Relaxed crystal structures

Ag3TiTe4 (P-43m), relaxed in r2SCAN+rVV10:
{"group": "P-43m", "cell": {"a": 6.35}, "sites": [["Ag", "3c", 0, 0.5, 0.5], ["Ti", "1b", 0.5, 0.5, 0.5], ["Te", "4e", 0.2559, 0.2559, 0.2559]]}

Ag3MoTe4 (P-43m), relaxed in r2SCAN+rVV10:
{"group": "P-43m", "cell": {"a": 6.357}, "sites": [["Ag", "3c", 0, 0.5, 0.5], ["Mo", "1b", 0.5, 0.5, 0.5], ["Te", "4e", 0.2578, 0.2578, 0.2578]]}

Cu3MoSe4 (P-43m), relaxed in r2SCAN+rVV10:
{"group": "P-43m", "cell": {"a": 5.579}, "sites": [["Cu", "3c", 0, 0.5, 0.5], ["Mo", "1b", 0.5, 0.5, 0.5], ["Se", "4e", 0.2493, 0.2493, 0.2493]]}

Ag3MoSe4 (P-43m), relaxed in r2SCAN+rVV10:
{"group": "P-43m", "cell": {"a": 6.142}, "sites": [["Ag", "3c", 0, 0.5, 0.5], ["Mo", "1b", 0.5, 0.5, 0.5], ["Se", "4e", 0.2698, 0.2698, 0.2698]]}

Ag3NbS4 (P-43m), relaxed in r2SCAN+rVV10:
{"group": "P-43m", "cell": {"a": 5.988}, "sites": [["Ag", "3c", 0, 0.5, 0.5], ["Nb", "1b", 0.5, 0.5, 0.5], ["S", "4e", 0.2741, 0.2741, 0.2741]]}

Cu3MoTe4 (P-43m), relaxed in r2SCAN+rVV10:
{"group": "P-43m", "cell": {"a": 5.869}, "sites": [["Cu", "3c", 0, 0.5, 0.5], ["Mo", "1b", 0.5, 0.5, 0.5], ["Te", "4e", 0.2423, 0.2423, 0.2423]]}
